Relaxed structures: F-43m SiGe(110) on Fd-3m Si(110)

3 cells of SiGe(110) on 3 of Si(110), with [1-1-2] along [1-1-2]; the film is strained by −1.8% and −1.8% in the plane and +1.3% along its normal. The learned potential PET-MAD placed the film on the substrate, for up to three pairs of terminations. DFT then relaxed up to 6 Å on each side of the interface, with the rest of the substrate held and the rest of the film rigid, and the same atoms of each slab alone.

The interface (Ge36H12Si108), relaxed in r2SCAN+rVV10:
156
Lattice="3.8403 5.431 0 -7.6806 5.431 0 0 0 60.48" pbc="T T F"
H 0.008 2.223 6.57
H -5.749 4.58 6.57
H -1.909 4.58 6.57
H 1.932 4.58 6.57
H -3.832 7.654 6.57
H 0.008 7.654 6.57
Si 0.008 1.355 7.787
Si -5.753 5.451 7.785
Si -1.913 5.451 7.785
Si 1.927 5.451 7.785
Si -3.832 6.786 7.787
Si 0.008 6.786 7.787
Si -3.835 2.723 9.686
Si 0.006 2.723 9.686
Si -5.754 4.077 9.685
Si -1.914 4.077 9.685
Si 1.927 4.077 9.685
Si -3.835 8.154 9.686
Si 0.004 1.359 11.599
Si -5.758 5.435 11.6
Si -1.918 5.435 11.6
Si 1.922 5.435 11.6
Si -3.836 6.79 11.599
Si 0.004 6.79 11.599
Si -3.84 2.716 13.513
Si 0 2.716 13.513
Si -5.76 4.073 13.513
Si -1.92 4.073 13.513
Si 1.92 4.073 13.513
Si -3.84 8.146 13.513
Si 0 1.358 15.433
Si -5.76 5.431 15.433
Si -1.92 5.431 15.433
Si 1.92 5.431 15.433
Si -3.84 6.789 15.433
Si 0 6.789 15.433
Si -3.84 2.716 17.353
Si 0 2.716 17.353
Si -5.76 4.073 17.353
Si -1.92 4.073 17.353
Si 1.92 4.073 17.353
Si -3.84 8.146 17.353
Si 0 1.358 19.274
Si -5.76 5.431 19.274
Si -1.92 5.431 19.274
Si 1.92 5.431 19.274
Si -3.84 6.789 19.274
Si 0 6.789 19.274
Si -3.84 2.716 21.194
Si 0 2.716 21.194
Si -5.76 4.073 21.194
Si -1.92 4.073 21.194
Si 1.92 4.073 21.194
Si -3.84 8.146 21.194
Si 0 1.358 23.114
Si -5.76 5.431 23.114
Si -1.92 5.431 23.114
Si 1.92 5.431 23.114
Si -3.84 6.789 23.114
Si 0 6.789 23.114
Si -1.949 4.036 25.049
Si -5.776 4.091 25.046
Si 1.961 4.08 25.004
Si -3.827 8.13 25.044
Si -0.045 8.139 25.005
Si 0.029 2.744 25.056
Si 1.987 5.567 26.803
Si -0.078 6.65 26.802
Si 0.076 1.446 27.024
Si -2 5.332 27.013
Si -5.755 5.43 26.993
Si -3.842 6.787 26.987
Si 2.022 4.29 28.686
Si -0.103 7.906 28.701
Si 0.102 2.895 28.931
Si -2.031 3.885 28.915
Si -3.867 8.219 28.855
Si -1.879 9.44 28.873
Si -5.063 4.956 30.937
Ge 1.794 5.281 30.885
Si 0.131 6.975 30.87
Ge -4.557 7.262 30.951
Si 1.047 2.993 31.103
Ge -2.981 3.829 31.15
Ge -6.392 4.531 32.883
Si 3.114 5.769 32.864
Ge -1.193 6.474 32.854
Si -3.221 7.696 32.887
Ge -0.097 2.599 33.08
Si -1.806 4.206 33.098
Si 1.275 3.121 34.933
Ge -3.197 3.684 34.938
Si -5.158 4.99 34.889
Ge 1.901 5.397 34.887
Si 0.015 6.84 34.885
Ge -4.447 7.242 34.892
Ge 0.01 2.727 36.879
Si -1.932 4.077 36.879
Ge -6.39 4.538 36.879
Si 3.188 5.887 36.879
Ge -1.27 6.348 36.879
Si -3.212 7.697 36.879
Si 1.268 3.171 38.859
Ge -3.19 3.632 38.859
Si -5.132 4.982 38.859
Ge 1.93 5.443 38.859
Si -0.012 6.792 38.859
Ge -4.47 7.253 38.859
Ge 0.01 2.727 40.839
Si -1.932 4.077 40.839
Ge -6.39 4.538 40.839
Si 3.188 5.887 40.839
Ge -1.27 6.348 40.839
Si -3.212 7.697 40.839
Si 1.268 3.171 42.819
Ge -3.19 3.632 42.819
Si -5.132 4.982 42.819
Ge 1.93 5.443 42.819
Si -0.012 6.792 42.819
Ge -4.47 7.253 42.819
Ge 0.01 2.727 44.799
Si -1.932 4.077 44.799
Ge -6.39 4.538 44.799
Si 3.188 5.887 44.799
Ge -1.27 6.348 44.799
Si -3.212 7.697 44.799
Si 1.268 3.171 46.779
Ge -3.19 3.632 46.779
Si -5.132 4.982 46.779
Ge 1.93 5.443 46.779
Si -0.012 6.792 46.779
Ge -4.47 7.253 46.779
Ge 0.015 2.725 48.755
Si -1.93 4.075 48.754
Ge -6.386 4.535 48.755
Si 3.191 5.885 48.754
Ge -1.266 6.346 48.755
Si -3.21 7.696 48.754
Si 1.271 3.168 50.735
Ge -3.182 3.63 50.733
Si -5.13 4.978 50.735
Ge 1.938 5.44 50.733
Si -0.009 6.788 50.735
Ge -4.462 7.25 50.733
Si -0.643 0.456 52.704
Ge 0.002 2.72 52.692
Si -1.923 4.077 52.704
Ge -6.399 4.531 52.692
Ge -1.278 6.341 52.692
Si -3.203 7.697 52.704
H 0.876 3.031 53.918
H -2.785 3.778 53.884
H -5.525 4.841 53.918
H 2.335 5.588 53.884
H -0.404 6.651 53.918
H -4.065 7.399 53.884

The strained slab of F-43m SiGe(110) alone (Ge36H6Si36), relaxed in r2SCAN+rVV10:
78
Lattice="3.8403 5.431 0 -7.6806 5.431 0 0 0 38.4" pbc="T T F"
Ge -2.943 3.719 7.551
Ge 2.178 5.529 7.551
Ge -4.222 7.34 7.551
Si 1.709 3.325 8.349
Si -4.692 5.136 8.349
Si 0.429 6.946 8.349
Si -1.963 4.063 9.785
Si 3.157 5.873 9.785
Si -3.244 7.683 9.785
Ge 0.003 2.725 9.872
Ge -6.398 4.535 9.872
Ge -1.277 6.345 9.872
Ge -3.173 3.643 11.821
Ge 1.948 5.453 11.821
Ge -4.453 7.263 11.821
Si 1.275 3.176 11.86
Si -5.125 4.986 11.86
Si -0.005 6.796 11.86
Ge 0.007 2.731 13.825
Si -1.935 4.081 13.825
Ge -6.394 4.542 13.825
Si 3.185 5.891 13.825
Ge -1.273 6.352 13.825
Si -3.216 7.701 13.825
Si 1.265 3.175 15.805
Ge -3.194 3.636 15.805
Si -5.136 4.986 15.805
Ge 1.927 5.447 15.805
Si -0.015 6.796 15.805
Ge -4.474 7.257 15.805
Ge 0.007 2.731 17.785
Si -1.935 4.081 17.785
Ge -6.394 4.542 17.785
Si 3.185 5.891 17.785
Ge -1.273 6.352 17.785
Si -3.216 7.701 17.785
Si 1.265 3.175 19.765
Ge -3.194 3.636 19.765
Si -5.136 4.986 19.765
Ge 1.927 5.447 19.765
Si -0.015 6.796 19.765
Ge -4.474 7.257 19.765
Ge 0.007 2.731 21.745
Si -1.935 4.081 21.744
Ge -6.394 4.542 21.745
Si 3.185 5.891 21.744
Ge -1.273 6.352 21.745
Si -3.216 7.701 21.744
Si 1.265 3.175 23.724
Ge -3.194 3.636 23.725
Si -5.136 4.986 23.724
Ge 1.927 5.447 23.725
Si -0.015 6.796 23.724
Ge -4.474 7.257 23.725
Ge 0.011 2.729 25.701
Si -1.933 4.079 25.7
Ge -6.389 4.539 25.701
Si 3.187 5.889 25.7
Ge -1.269 6.35 25.701
Si -3.213 7.7 25.7
Si 1.267 3.172 27.681
Ge -3.186 3.634 27.679
Si -5.133 4.982 27.681
Ge 1.935 5.444 27.679
Si -0.013 6.792 27.681
Ge -4.466 7.254 27.679
Si -0.646 0.46 29.649
Ge -0.002 2.724 29.638
Si -1.926 4.081 29.649
Ge -6.402 4.535 29.638
Ge -1.282 6.345 29.638
Si -3.206 7.701 29.649
H -2.788 3.782 30.83
H 2.332 5.592 30.83
H -4.069 7.402 30.83
H 0.872 3.035 30.864
H -5.528 4.845 30.864
H -0.408 6.655 30.864
